Relaxed structures: I4/mmm In(001) on P21 AsS2(100)

15 cells of In(001) on 2 of AsS2(100), with [100] along [010]; the film is strained by +0.8% and −3.9% in the plane and +3.7% along its normal. The learned potential PET-MAD placed the film on the substrate, for up to three pairs of terminations. DFT then relaxed up to 6 Å on each side of the interface, with the rest of the substrate held and the rest of the film rigid, and the same atoms of each slab alone.

The strained slab of I4/mmm In(001) alone (In75), relaxed in r2SCAN+rVV10:
75
Lattice="0 9.996 0 -15.8843 0 0 0 0 23.04" pbc="T T F"
In -13.612 2.656 6.63
In -10.436 2.654 6.631
In -7.26 2.669 6.633
In -4.082 2.653 6.628
In -0.903 2.655 6.63
In -13.606 5.988 6.63
In -10.429 5.986 6.627
In -7.25 6.003 6.631
In -4.073 5.995 6.633
In -0.897 5.987 6.632
In -13.606 9.321 6.63
In -10.428 9.319 6.628
In -7.253 9.332 6.63
In -4.078 9.32 6.633
In -0.901 9.318 6.631
In -15.188 0.99 9.084
In -12.01 0.992 9.083
In -8.834 0.998 9.084
In -5.657 0.997 9.084
In -2.48 0.996 9.083
In -15.188 4.322 9.084
In -12.011 4.325 9.082
In -8.834 4.332 9.082
In -5.655 4.327 9.081
In -2.481 4.324 9.079
In -15.183 7.655 9.082
In -12.007 7.657 9.081
In -8.833 7.662 9.082
In -5.656 7.66 9.087
In -2.477 7.659 9.088
In -13.552 2.675 11.522
In -10.375 2.675 11.522
In -7.198 2.675 11.522
In -4.021 2.675 11.522
In -0.845 2.675 11.522
In -13.552 6.007 11.522
In -10.375 6.007 11.522
In -7.198 6.007 11.522
In -4.021 6.007 11.522
In -0.845 6.007 11.522
In -13.552 9.339 11.522
In -10.375 9.339 11.522
In -7.198 9.339 11.522
In -4.021 9.339 11.522
In -0.845 9.339 11.522
In -15.141 1.001 13.925
In -11.964 1.001 13.925
In -8.787 1.001 13.925
In -5.61 1.001 13.925
In -2.433 1.001 13.925
In -15.141 4.333 13.925
In -11.964 4.333 13.925
In -8.787 4.333 13.925
In -5.61 4.333 13.925
In -2.433 4.333 13.925
In -15.141 7.665 13.925
In -11.964 7.665 13.925
In -8.787 7.665 13.925
In -5.61 7.665 13.925
In -2.433 7.665 13.925
In -13.553 2.67 16.34
In -10.376 2.67 16.34
In -7.199 2.67 16.34
In -4.022 2.67 16.34
In -0.845 2.67 16.34
In -13.553 6.002 16.34
In -10.376 6.002 16.34
In -7.199 6.002 16.34
In -4.022 6.002 16.34
In -0.845 6.002 16.34
In -13.553 9.334 16.34
In -10.376 9.334 16.34
In -7.199 9.334 16.34
In -4.022 9.334 16.34
In -0.845 9.334 16.34
